Relaxed structures from a DFT study of interstitial H in amorphous In-Ga oxide (In:Ga = 1:2)

They can include metastable forms and reference structures, such as a clean host or a free molecule. Learned potentials proposed many of the starting structures, and made any amorphous part.

A periodic cell (Ga48HIn24O108, charge -1), relaxed in r2SCAN:
181
Lattice="13.0356 0 0 0 13.0356 0 0 0 13.0356" pbc="T T T"
O 4.085 10.857 0.018
Ga 10.649 0.58 0.097
O 0.874 1.729 0.21
O 3.7 2.846 0.18
O 1.153 6.43 0.166
O 6.442 4.609 0.355
O 6.136 8.755 0.499
O 10.956 2.334 0.553
O 8.751 8.182 0.738
Ga 9.961 9.672 0.678
O 3.893 5.644 0.774
Ga 12.765 2.997 0.891
O 3.34 8.422 0.892
In 5.614 12.011 0.886
In 2.799 1.06 0.983
Ga 4.793 4.078 1.042
In 2.323 10.305 1.248
O 7.908 2.468 1.34
Ga 8.015 4.326 1.329
In 10.414 6.759 1.337
O 0.475 9.248 1.401
H 7.766 13.004 1.425
O 11.002 12.628 1.641
O 1.59 12.378 1.789
O 0.994 3.985 1.901
Ga 0.948 5.841 1.885
O 8.956 10.655 1.881
O 10.915 8.696 2.034
O 4.34 0.112 2.142
In 4.208 7.092 2.23
In 7.356 9.207 2.177
O 9.104 5.464 2.253
O 7.902 0.065 2.379
O 12.232 6.138 2.379
Ga 9.547 12.188 2.683
In 12.849 12.844 2.709
O 12.534 1.912 2.845
O 4.857 3.608 2.813
O 6.153 10.923 2.755
Ga 12.455 9.152 2.921
O 2.329 6.371 3.025
O 2.344 1.745 3.051
O 5.933 6.117 3.08
Ga 7.901 1.955 3.163
O 3.014 10.53 3.235
O 5.203 8.486 3.433
Ga 1.064 3.035 3.483
O 7.6 3.824 3.486
O 9.659 1.573 3.64
O 12.478 10.92 3.602
In 2.874 12.587 3.579
Ga 4.693 10.167 3.734
O 7.864 8.295 3.968
Ga 11.224 2.561 4.106
Ga 5.96 4.565 4.114
Ga 8.867 5.227 4.103
In 3.948 2.431 4.288
O 10.072 6.678 4.41
O 12.899 8.081 4.365
In 6.838 12.095 4.415
O 6.877 1.104 4.549
O 12.699 3.843 4.496
In 12.077 6.079 4.471
Ga 6.287 7.347 4.519
O 9.255 12.147 4.478
Ga 2.707 5.673 4.698
O 1.011 12.78 4.736
O 2.325 3.823 4.799
O 10.133 4.001 4.777
Ga 9.379 8.246 5.017
Ga 0.282 11.14 5.243
O 3.588 0.599 5.282
O 7.362 5.83 5.255
O 4.341 6.175 5.252
O 5.072 11.105 5.257
O 10.466 9.671 5.398
Ga 9.438 0.778 5.477
O 5.387 3.378 5.456
O 11.256 1.273 5.556
O 1.179 6.139 5.651
O 1.496 9.865 5.725
O 7.549 10.547 5.66
Ga 0.998 8.036 5.926
Ga 9.282 10.991 6.109
O 5.915 8.174 6.214
Ga 1.966 0.669 6.286
O 8.617 2.252 6.324
In 0.568 4.191 6.404
O 0.714 1.992 6.519
O 11.75 5.503 6.479
In 6.561 2.067 6.568
Ga 9.819 3.6 6.577
Ga 6.028 10.011 6.625
O 2.877 8.083 6.682
O 9.145 7.648 6.842
O 12.316 11.275 6.777
O 9.183 12.653 6.941
Ga 4.491 7.119 6.976
Ga 12.107 1.475 7.17
Ga 7.44 6.091 7.179
O 12.566 8.2 7.243
Ga 11.422 9.696 7.248
Ga 2.698 9.923 7.191
O 2.126 12.053 7.248
O 9.006 5.045 7.344
Ga 10.419 6.355 7.364
O 6.236 0.188 7.473
O 5.655 5.665 7.535
O 3.164 1.47 7.648
O 11.216 3.055 7.683
O 4.458 10.487 7.683
In 4.219 12.67 7.688
O 9.697 10.128 7.799
O 7.059 10.188 8.301
O 6.476 3.165 8.42
O 0.806 4.14 8.42
Ga 8.46 8.828 8.394
O 3.343 4.371 8.638
In 0.409 11.598 8.598
O 12.238 0.478 8.679
O 7.47 7.242 8.691
In 7.981 12.573 8.69
O 4.65 7.806 8.829
O 1.793 9.66 8.813
Ga 5.194 4.453 8.89
Ga 2.802 2.603 8.967
O 10.971 6.231 9.111
O 8.771 1.506 9.189
O 12.039 10.042 9.22
In 11.898 4.281 9.322
O 1.9 7.059 9.279
In 0.149 8.213 9.311
Ga 7.93 3.045 9.6
Ga 1.812 5.26 9.613
In 5.518 10.54 9.75
Ga 3.149 8.346 9.798
O 4.232 12.315 9.769
In 10.609 0.902 9.984
Ga 6.08 7.189 9.98
O 9.429 8.551 9.972
O 9.598 12.094 10.002
O 8.485 4.724 10.104
O 1.361 12.274 10.24
O 4.278 2.53 10.275
O 5.735 5.373 10.422
O 1.669 2.471 10.474
O 0.109 5.436 10.504
O 6.798 12.194 10.523
In 9.509 6.55 10.614
In 10.371 10.297 10.556
O 10.925 2.984 10.654
O 3.702 9.934 10.718
O 6.187 8.88 10.92
In 4.957 0.717 11.039
O 7.142 2.831 11.303
O 2.699 4.958 11.267
Ga 2.726 11.469 11.282
In 0.766 0.791 11.405
O 0.036 8.086 11.401
O 7.61 6.796 11.542
O 3.785 7.565 11.466
Ga 3.055 3.205 11.563
Ga 7.224 4.837 11.608
O 11.737 0.28 11.676
O 3.012 0.206 12.062
Ga 12.681 6.241 12.064
O 8.636 10.174 12.094
Ga 7.68 11.791 12.174
Ga 10.572 3.697 12.335
O 10.861 6.692 12.303
Ga 7.531 8.525 12.28
O 1.424 10.604 12.366
Ga 2.874 6.367 12.478
Ga 4.497 9.037 12.522
O 11.293 10.12 12.488
O 8.834 0.37 12.584
Ga 0.004 9.468 12.621
Ga 7.505 1.757 12.732
O 8.977 4.486 12.723
O 5.885 0.908 12.845
O 12.151 4.481 12.929

A periodic cell (Ga48HIn24O108, charge -1), relaxed in HSE06:
181
Lattice="13.0356 0 0 0 13.0356 0 0 0 13.0356" pbc="T T T"
O 4.074 10.859 0.024
Ga 10.658 0.579 0.103
O 0.896 1.755 0.178
O 3.701 2.852 0.175
O 1.152 6.426 0.162
O 6.447 4.603 0.355
O 10.98 2.333 0.545
O 6.148 8.784 0.485
O 8.75 8.19 0.736
Ga 9.962 9.672 0.664
O 3.893 5.649 0.787
Ga 12.777 3.007 0.854
In 5.609 12.003 0.882
In 2.796 1.067 0.976
Ga 4.795 4.081 1.04
O 3.348 8.454 0.954
O 7.902 2.454 1.34
Ga 8.022 4.309 1.321
In 10.404 6.766 1.337
In 2.315 10.327 1.259
O 0.472 9.276 1.403
H 7.768 12.984 1.43
O 11.005 12.638 1.652
O 1.575 12.398 1.79
O 0.958 3.985 1.905
Ga 0.929 5.838 1.877
O 8.969 10.651 1.876
O 10.929 8.697 2.009
O 4.327 0.109 2.11
O 9.1 5.463 2.238
In 7.366 9.22 2.163
In 4.17 7.086 2.261
O 7.914 0.057 2.377
O 12.223 6.151 2.378
Ga 9.551 12.18 2.685
In 12.847 12.838 2.727
O 4.864 3.596 2.804
O 6.158 10.917 2.753
O 12.533 1.889 2.88
Ga 12.453 9.162 2.92
O 2.344 1.766 3.03
O 2.306 6.352 3.025
O 5.893 6.113 3.098
Ga 7.908 1.943 3.163
O 3.026 10.576 3.229
O 5.173 8.482 3.442
Ga 1.039 3.028 3.48
O 7.608 3.817 3.47
O 12.49 10.923 3.614
In 2.874 12.621 3.564
O 9.657 1.57 3.653
Ga 4.692 10.171 3.728
O 7.852 8.3 3.951
Ga 11.218 2.553 4.12
Ga 5.974 4.548 4.095
Ga 8.872 5.225 4.09
In 3.918 2.467 4.286
O 10.063 6.686 4.379
O 12.899 8.096 4.366
In 6.849 12.075 4.413
O 12.681 3.848 4.495
In 12.069 6.111 4.462
Ga 6.279 7.353 4.508
O 9.268 12.137 4.478
O 6.922 1.073 4.564
Ga 2.677 5.671 4.706
O 1.022 12.78 4.737
O 2.3 3.825 4.787
O 10.114 3.991 4.781
Ga 9.364 8.239 5.012
O 7.363 5.835 5.234
Ga 0.309 11.141 5.248
O 5.091 11.099 5.249
O 3.574 0.635 5.254
O 4.296 6.177 5.27
O 5.404 3.357 5.432
O 10.454 9.658 5.403
Ga 9.42 0.769 5.479
O 11.232 1.284 5.58
O 1.155 6.144 5.648
O 1.517 9.864 5.731
O 7.551 10.536 5.654
Ga 0.993 8.041 5.939
Ga 9.277 10.98 6.112
O 5.9 8.171 6.203
Ga 1.976 0.678 6.285
O 8.606 2.235 6.346
In 0.517 4.207 6.399
O 0.72 1.999 6.529
O 11.735 5.543 6.453
In 6.553 2.056 6.571
Ga 9.803 3.583 6.574
Ga 6.028 10.005 6.62
O 2.857 8.075 6.718
O 9.141 7.634 6.83
O 12.335 11.265 6.776
O 9.145 12.638 6.936
Ga 4.48 7.118 6.968
Ga 12.111 1.493 7.173
Ga 7.435 6.091 7.155
Ga 11.431 9.698 7.249
Ga 2.702 9.914 7.206
O 8.985 5.03 7.325
O 12.595 8.225 7.269
O 2.126 12.073 7.254
Ga 10.391 6.33 7.366
O 6.219 0.206 7.509
O 5.656 5.668 7.521
O 3.184 1.46 7.653
O 11.231 3.086 7.664
O 4.457 10.493 7.678
In 4.214 12.662 7.728
O 9.704 10.111 7.793
O 7.05 10.156 8.287
O 6.474 3.167 8.419
O 0.79 4.192 8.4
Ga 8.462 8.821 8.389
In 0.41 11.616 8.594
O 12.227 0.487 8.672
O 3.352 4.361 8.659
O 7.483 7.229 8.673
In 7.988 12.601 8.703
O 4.655 7.781 8.836
O 1.803 9.692 8.827
Ga 5.206 4.47 8.879
Ga 2.841 2.591 8.973
O 10.934 6.186 9.107
O 8.782 1.511 9.212
O 12.044 10.065 9.225
In 11.901 4.283 9.328
O 1.908 7.079 9.335
In 0.198 8.28 9.323
Ga 7.922 3.046 9.606
Ga 1.805 5.268 9.61
Ga 3.189 8.33 9.834
In 5.541 10.526 9.755
O 4.247 12.296 9.793
In 10.619 0.896 9.992
Ga 6.109 7.185 9.962
O 9.439 8.546 9.964
O 9.619 12.093 9.983
O 8.492 4.717 10.114
O 1.355 12.267 10.246
O 4.278 2.504 10.293
O 5.752 5.379 10.412
O 1.68 2.461 10.454
O 0.108 5.434 10.505
In 10.368 10.294 10.545
O 6.821 12.162 10.51
O 10.94 2.98 10.647
In 9.514 6.549 10.615
O 3.727 9.927 10.722
O 6.22 8.861 10.89
In 4.933 0.701 11.059
O 7.154 2.832 11.311
O 2.697 4.948 11.262
Ga 2.727 11.454 11.28
In 0.777 0.791 11.396
O 0.013 8.099 11.4
O 7.633 6.79 11.548
O 3.778 7.578 11.52
Ga 3.05 3.197 11.559
Ga 7.236 4.834 11.609
O 11.749 0.301 11.681
O 3.002 0.197 12.064
Ga 12.677 6.251 12.053
O 8.64 10.172 12.089
Ga 7.678 11.784 12.179
Ga 10.58 3.69 12.325
O 10.855 6.681 12.309
Ga 7.534 8.524 12.269
O 1.435 10.59 12.367
Ga 2.873 6.338 12.479
O 11.289 10.125 12.475
O 8.845 0.367 12.584
Ga 4.482 9.038 12.574
Ga 0 9.477 12.624
Ga 7.51 1.746 12.728
O 8.983 4.457 12.723
O 5.895 0.894 12.825
O 12.153 4.482 12.909

A periodic cell (Ga48HIn24O108, charge -1), relaxed in r2SCAN:
181
Lattice="13.0356 0 0 0 13.0356 0 0 0 13.0356" pbc="T T T"
O 4.096 11.015 0.003
O 3.842 2.82 0.146
Ga 11.035 0.742 0.223
O 1.089 6.512 0.157
O 6.45 4.582 0.387
O 6.093 8.796 0.449
Ga 12.997 3.425 0.596
O 11.402 2.49 0.701
O 3.875 5.713 0.699
Ga 9.908 9.658 0.725
O 8.672 8.15 0.86
In 5.571 12.396 0.883
Ga 4.771 4.146 1.039
O 3.349 8.605 1.014
In 2.673 1.184 1.081
O 7.776 2.304 1.35
In 2.254 10.461 1.254
Ga 8.006 4.162 1.368
In 10.347 6.754 1.365
O 0.454 9.332 1.412
O 10.919 12.697 1.689
O 1.43 12.535 1.821
O 0.994 4.13 1.934
Ga 0.949 6.016 1.916
O 8.889 10.66 1.887
O 10.892 8.7 2.061
O 9.165 5.3 2.231
In 4.217 7.131 2.194
In 7.266 9.291 2.184
O 4.271 0.311 2.267
O 12.217 6.201 2.355
O 5.942 10.996 2.506
O 7.696 0.004 2.642
Ga 9.361 12.258 2.656
O 4.748 3.749 2.827
Ga 12.437 9.161 2.936
In 12.692 12.832 2.912
O 5.946 6.162 3.024
O 2.36 6.442 3.033
O 2.281 1.849 3.055
O 12.533 1.845 3.126
Ga 7.767 1.854 3.206
O 2.88 10.632 3.232
O 7.525 3.791 3.431
O 5.245 8.546 3.365
Ga 0.969 3.08 3.491
Ga 4.576 10.189 3.555
In 2.758 12.677 3.625
O 9.569 1.609 3.704
O 12.534 10.884 3.67
O 7.855 8.351 3.967
Ga 5.918 4.626 4.116
Ga 8.852 5.13 4.083
Ga 11.169 2.587 4.18
In 3.981 2.436 4.255
O 10.045 6.615 4.301
In 6.564 12.242 4.256
O 12.951 8.083 4.353
O 6.47 1.258 4.529
O 12.641 3.95 4.494
In 12.076 6.125 4.465
Ga 6.3 7.369 4.463
O 9.758 12.129 4.455
Ga 2.728 5.659 4.688
O 2.277 3.834 4.812
O 10.049 3.952 4.902
Ga 9.395 8.171 4.95
O 0.982 12.798 4.857
O 5.004 11.034 5.124
O 7.331 5.809 5.21
O 4.37 6.204 5.203
O 3.534 0.673 5.282
Ga 0.324 11.123 5.303
O 10.512 9.548 5.36
O 7.554 10.793 5.449
Ga 9.513 0.693 5.466
O 5.307 3.503 5.498
O 11.226 1.385 5.696
O 1.241 6.17 5.672
O 1.562 9.871 5.739
Ga 1.059 8.043 5.929
Ga 9.355 10.949 5.936
O 5.945 8.184 6.149
Ga 2.003 0.698 6.379
O 8.502 2.064 6.37
In 0.557 4.21 6.384
Ga 6.091 10.053 6.404
O 11.776 5.592 6.467
In 6.413 2.071 6.551
O 0.722 1.993 6.701
Ga 9.704 3.4 6.662
O 2.962 8.138 6.678
O 9.112 7.529 6.767
O 12.372 11.243 6.836
Ga 4.519 7.158 6.926
O 9.282 12.549 6.922
Ga 7.407 6.033 7.13
Ga 11.479 9.655 7.25
Ga 2.765 9.981 7.19
Ga 12.092 1.484 7.326
O 8.888 4.903 7.316
Ga 10.315 6.171 7.32
O 12.677 8.213 7.261
O 2.21 12.053 7.312
O 6.197 0.156 7.441
O 5.613 5.708 7.588
O 3.255 1.482 7.711
O 9.749 10.077 7.721
O 4.548 10.574 7.656
O 11.171 3.07 7.76
O 7.157 9.964 8.009
In 4.227 12.702 7.992
Ga 8.561 8.705 8.273
O 0.755 4.322 8.383
O 6.321 3.056 8.49
In 7.967 12.529 8.485
O 3.322 4.369 8.635
O 7.569 7.087 8.71
In 0.469 11.556 8.662
O 12.157 0.402 8.804
O 1.889 9.656 8.835
Ga 5.148 4.446 8.914
O 4.757 7.949 8.857
Ga 2.849 2.595 9.043
O 10.76 6.032 9.081
O 2.078 7.09 9.211
O 12.114 9.99 9.237
O 8.71 1.336 9.285
In 0.229 8.096 9.314
In 11.952 4.302 9.376
Ga 1.831 5.322 9.547
In 5.661 10.027 9.478
Ga 7.715 2.793 9.724
Ga 3.178 8.453 9.817
Ga 6.143 7.063 9.934
O 9.499 8.452 9.871
O 6.843 11.716 10.122
O 1.667 12.301 10.117
O 4.495 12.707 10.112
In 10.579 0.878 10.22
O 8.334 4.452 10.206
H 5.432 12.375 10.209
O 1.459 2.525 10.261
O 0.041 5.877 10.295
O 9.554 11.957 10.318
O 4.049 2.619 10.509
O 5.682 5.336 10.47
In 9.451 6.453 10.598
In 10.511 10.078 10.587
O 11.101 2.936 10.651
O 3.9 10.059 10.677
O 6.347 8.666 10.874
In 0.874 0.785 11.266
O 2.467 4.961 11.3
O 6.921 2.415 11.436
O 13.03 8.242 11.406
Ga 2.905 11.557 11.394
O 3.641 7.719 11.532
Ga 8.101 11.624 11.486
Ga 2.642 3.186 11.714
Ga 7.204 4.762 11.692
O 7.68 6.637 11.651
O 12.006 0.226 11.783
In 4.942 1.219 11.756
Ga 12.59 6.427 12.002
O 8.636 9.97 12.091
O 2.789 0.292 12.206
O 9.616 1.352 12.219
Ga 10.542 3.486 12.328
O 10.764 6.867 12.306
Ga 7.524 8.381 12.345
O 1.47 10.658 12.334
Ga 2.788 6.394 12.428
O 12.096 4.65 12.621
Ga 4.442 9.149 12.6
O 11.267 10.173 12.56
Ga 0.004 9.582 12.651
Ga 7.864 1.466 12.755
O 8.962 4.272 12.754
O 1.232 2.334 12.866
O 7.553 12.661 12.866

A periodic cell (Ga48HIn24O108, charge -1), relaxed in HSE06:
181
Lattice="13.0356 0 0 0 13.0356 0 0 0 13.0356" pbc="T T T"
O 4.061 10.997 0.017
O 3.846 2.819 0.149
Ga 11.053 0.736 0.228
O 1.098 6.505 0.158
O 6.46 4.562 0.366
O 6.109 8.842 0.414
Ga 13.011 3.416 0.577
O 11.425 2.481 0.695
O 3.892 5.72 0.708
Ga 9.913 9.655 0.716
O 8.672 8.168 0.848
In 5.539 12.392 0.857
Ga 4.779 4.143 1.031
In 2.688 1.179 1.077
O 3.354 8.609 1.066
O 7.789 2.293 1.346
Ga 8.024 4.145 1.346
In 2.237 10.459 1.277
In 10.338 6.763 1.372
O 0.446 9.333 1.424
O 10.941 12.703 1.7
O 1.433 12.54 1.833
O 0.961 4.129 1.938
Ga 0.926 6.008 1.911
O 8.909 10.657 1.883
O 10.897 8.7 2.051
O 9.144 5.318 2.218
In 4.18 7.117 2.233
In 7.278 9.301 2.162
O 4.255 0.295 2.256
O 12.206 6.211 2.364
O 5.956 10.999 2.481
O 7.726 13.03 2.63
Ga 9.384 12.247 2.662
O 4.764 3.721 2.813
Ga 12.428 9.166 2.947
In 12.71 12.832 2.917
O 2.271 1.868 3.036
O 5.906 6.151 3.043
O 2.332 6.425 3.036
Ga 7.788 1.837 3.2
O 12.526 1.832 3.158
O 2.903 10.657 3.231
O 5.254 8.547 3.337
O 7.542 3.782 3.416
Ga 0.941 3.079 3.488
Ga 4.596 10.194 3.532
In 2.769 12.696 3.625
O 9.576 1.609 3.719
O 12.539 10.89 3.678
O 7.858 8.349 3.944
Ga 5.939 4.594 4.085
Ga 8.856 5.129 4.071
Ga 11.163 2.581 4.2
In 6.603 12.222 4.234
In 3.913 2.494 4.268
O 10.04 6.618 4.288
Ga 6.309 7.372 4.442
O 12.939 8.088 4.364
O 12.624 3.957 4.5
In 12.064 6.138 4.467
O 9.745 12.131 4.466
O 6.565 1.216 4.56
Ga 2.684 5.667 4.703
O 2.246 3.844 4.807
O 10.038 3.95 4.903
Ga 9.388 8.168 4.948
O 0.997 12.793 4.855
O 5.033 11.038 5.097
O 7.331 5.811 5.196
O 4.316 6.206 5.217
O 3.514 0.717 5.27
Ga 0.336 11.127 5.308
O 10.497 9.547 5.367
O 7.558 10.777 5.443
Ga 9.498 0.695 5.475
O 5.323 3.481 5.467
O 11.205 1.391 5.719
O 1.204 6.173 5.68
O 1.562 9.871 5.751
Ga 1.042 8.049 5.947
Ga 9.347 10.947 5.944
O 5.915 8.184 6.113
Ga 1.999 0.706 6.383
O 8.51 2.065 6.401
In 0.503 4.22 6.395
Ga 6.088 10.046 6.39
In 6.424 2.071 6.54
O 11.754 5.612 6.462
O 0.712 1.997 6.692
Ga 9.707 3.403 6.666
O 2.931 8.133 6.705
O 9.124 7.528 6.762
O 12.383 11.236 6.84
Ga 4.499 7.161 6.899
O 9.249 12.544 6.92
Ga 7.4 6.024 7.112
Ga 2.76 9.98 7.203
Ga 12.09 1.495 7.332
O 8.876 4.901 7.305
Ga 10.298 6.162 7.338
O 12.678 8.228 7.288
Ga 11.477 9.662 7.255
O 2.202 12.066 7.321
O 6.182 0.187 7.457
O 5.606 5.725 7.585
O 4.54 10.589 7.643
O 3.241 1.475 7.725
O 11.191 3.095 7.747
O 9.749 10.075 7.721
O 7.134 9.917 7.991
In 4.223 12.709 7.996
Ga 8.562 8.7 8.265
O 0.755 4.33 8.382
O 6.317 3.063 8.489
In 7.954 12.595 8.481
O 3.33 4.368 8.664
O 7.575 7.081 8.681
In 0.459 11.574 8.662
O 12.145 0.408 8.8
O 4.741 7.963 8.843
O 1.894 9.662 8.849
Ga 5.157 4.46 8.91
Ga 2.866 2.594 9.057
O 10.73 5.979 9.095
O 12.119 10.01 9.247
O 8.725 1.352 9.297
O 2.075 7.102 9.267
In 0.257 8.142 9.326
In 11.961 4.292 9.387
In 5.665 10.038 9.467
Ga 1.824 5.326 9.556
Ga 7.687 2.78 9.751
Ga 3.191 8.465 9.835
Ga 6.133 7.082 9.866
O 9.528 8.446 9.852
O 6.87 11.713 10.084
O 1.645 12.278 10.136
O 4.533 12.726 10.094
In 10.586 0.875 10.233
O 8.299 4.435 10.231
H 5.462 12.391 10.175
O 1.472 2.516 10.264
O 0.036 5.864 10.293
O 9.577 11.964 10.334
O 4.051 2.6 10.527
O 5.689 5.375 10.456
O 11.101 2.929 10.648
In 9.483 6.472 10.621
In 10.509 10.084 10.576
O 3.914 10.076 10.667
O 6.382 8.655 10.82
In 0.892 0.784 11.268
O 2.473 4.959 11.307
O 6.906 2.302 11.426
O 13.026 8.232 11.407
Ga 2.878 11.531 11.414
Ga 8.109 11.626 11.467
O 3.628 7.749 11.567
Ga 2.655 3.182 11.716
Ga 7.203 4.83 11.69
O 7.733 6.654 11.672
O 12.028 0.246 11.787
In 4.948 1.195 11.754
Ga 12.602 6.413 11.998
O 8.646 9.971 12.063
O 2.772 0.269 12.211
O 9.63 1.336 12.234
Ga 10.556 3.473 12.328
O 10.782 6.848 12.326
Ga 7.526 8.404 12.316
Ga 2.8 6.387 12.434
O 1.465 10.63 12.357
O 11.266 10.154 12.546
O 12.112 4.633 12.606
Ga 4.425 9.148 12.648
Ga 13.033 9.563 12.66
Ga 7.875 1.432 12.762
O 8.983 4.258 12.752
O 1.254 2.333 12.865
O 7.548 12.637 12.851

A periodic cell (Ga48In24O108), relaxed in r2SCAN:
180
Lattice="13.0356 0 0 0 13.0356 0 0 0 13.0356" pbc="T T T"
Ga 10.814 0.616 0.098
O 3.837 2.8 0.13
O 1.151 6.5 0.129
O 0.918 1.829 0.158
O 6.435 4.603 0.332
O 4.274 10.974 0.269
O 11.018 2.384 0.53
O 6.203 8.83 0.455
O 8.811 8.269 0.668
Ga 9.995 9.791 0.707
Ga 12.796 3.08 0.838
O 3.857 5.672 0.763
O 3.349 8.51 0.937
In 2.753 1.124 1.007
Ga 4.779 4.126 1.032
O 7.817 2.416 1.315
Ga 8.003 4.271 1.335
In 10.402 6.818 1.312
In 2.371 10.421 1.27
In 5.65 12.2 1.299
O 0.517 9.349 1.406
O 10.934 12.662 1.65
O 1.551 12.458 1.807
O 0.979 4.04 1.89
Ga 0.947 5.9 1.852
O 8.919 10.71 1.884
O 10.937 8.753 2.021
In 7.401 9.216 2.149
O 9.106 5.464 2.196
In 4.165 7.115 2.237
O 4.32 0.383 2.293
O 12.23 6.205 2.34
O 7.566 0.023 2.379
Ga 9.307 12.38 2.569
O 12.495 1.937 2.841
O 4.82 3.659 2.792
O 6.115 10.827 2.814
In 12.778 12.863 2.767
Ga 12.481 9.191 2.915
O 5.917 6.148 3.033
O 2.309 6.391 3.028
O 2.273 1.805 3.056
Ga 7.747 1.858 3.126
O 3.005 10.642 3.272
O 7.567 3.81 3.396
Ga 1.013 3.091 3.486
O 9.563 1.541 3.561
O 5.048 8.455 3.556
O 12.523 10.935 3.629
In 2.808 12.672 3.616
Ga 4.636 10.155 3.823
O 7.826 8.294 3.942
Ga 11.155 2.576 4.046
Ga 5.954 4.592 4.077
Ga 8.851 5.214 4.05
In 3.94 2.444 4.242
In 12.088 6.136 4.442
O 10.058 6.668 4.36
O 12.934 8.122 4.362
In 6.862 12.107 4.417
O 9.233 12.151 4.422
O 12.646 3.897 4.474
Ga 6.241 7.345 4.511
O 6.751 1.132 4.593
Ga 2.72 5.683 4.699
O 2.299 3.848 4.798
O 10.056 3.958 4.772
O 0.98 12.826 4.783
Ga 9.349 8.224 4.985
O 7.342 5.819 5.205
O 3.565 0.654 5.298
O 4.353 6.194 5.261
Ga 0.339 11.146 5.257
O 5.098 11.106 5.306
Ga 9.43 0.751 5.415
O 5.352 3.433 5.426
O 10.492 9.612 5.372
O 11.228 1.299 5.493
O 1.201 6.169 5.653
O 7.589 10.555 5.66
O 1.561 9.886 5.763
Ga 1.047 8.053 5.924
Ga 9.347 10.956 6.041
O 5.972 8.16 6.25
Ga 1.97 0.718 6.318
O 8.581 2.158 6.348
In 0.548 4.225 6.38
O 11.75 5.567 6.45
O 0.699 2.027 6.532
In 6.496 2.102 6.535
Ga 9.744 3.538 6.573
Ga 6.068 10.014 6.628
O 2.912 8.097 6.72
O 9.086 7.613 6.801
O 12.338 11.261 6.767
O 9.327 12.606 6.909
Ga 4.51 7.135 6.992
Ga 12.075 1.498 7.114
Ga 7.437 6.137 7.136
Ga 11.481 9.665 7.222
Ga 2.753 9.928 7.24
O 8.94 5 7.309
Ga 10.347 6.293 7.314
O 12.674 8.223 7.277
O 2.143 12.08 7.269
O 6.228 0.193 7.418
O 5.67 5.695 7.559
O 3.172 1.486 7.673
O 11.191 3.07 7.653
O 4.506 10.518 7.734
In 4.223 12.692 7.748
O 9.764 10.078 7.79
O 7.123 10.2 8.271
O 6.409 3.117 8.435
O 0.807 4.196 8.401
Ga 8.488 8.83 8.409
In 7.994 12.582 8.486
O 12.198 0.483 8.625
O 3.35 4.404 8.645
In 0.421 11.67 8.576
O 7.556 7.198 8.736
O 4.716 7.877 8.849
Ga 5.2 4.477 8.9
O 1.944 9.694 8.919
Ga 2.823 2.636 8.974
O 10.829 6.152 9.075
O 8.774 1.444 9.212
O 12.143 10.065 9.208
In 11.914 4.313 9.292
In 0.289 8.249 9.329
O 2.024 7.102 9.357
Ga 1.827 5.299 9.601
Ga 7.786 2.898 9.684
In 5.595 10.568 9.749
O 4.316 12.372 9.848
Ga 3.254 8.419 9.874
In 10.647 0.953 9.976
Ga 6.117 7.218 9.977
O 9.409 8.572 10.039
O 9.638 12.03 10.082
O 8.335 4.574 10.188
O 1.429 12.347 10.193
O 4.27 2.549 10.284
O 6.922 12.227 10.315
O 5.697 5.411 10.445
O 0.081 5.622 10.396
O 1.663 2.539 10.457
In 10.547 10.192 10.549
O 10.951 3.014 10.624
In 9.443 6.509 10.571
O 6.352 8.919 10.826
O 3.846 10.018 10.88
In 5.123 0.818 11.085
Ga 2.815 11.588 11.224
O 6.906 2.4 11.294
O 2.661 4.974 11.284
In 0.832 0.844 11.38
O 13.016 8.189 11.409
O 3.867 7.636 11.528
Ga 8.329 12.008 11.479
O 11.826 0.313 11.631
Ga 3.064 3.227 11.568
Ga 7.165 4.924 11.648
O 7.623 6.805 11.579
Ga 12.664 6.31 12.026
O 3.092 0.27 12.089
O 8.636 10.329 12.141
Ga 7.593 8.614 12.226
Ga 10.582 3.732 12.304
O 10.816 6.662 12.262
O 9.056 0.436 12.437
Ga 2.882 6.415 12.443
O 1.534 10.677 12.351
O 11.344 10.219 12.513
Ga 4.521 9.162 12.635
Ga 0.08 9.564 12.636
O 6.306 0.226 12.72
O 8.924 4.353 12.703
Ga 7.584 1.569 12.788
O 12.186 4.522 12.832
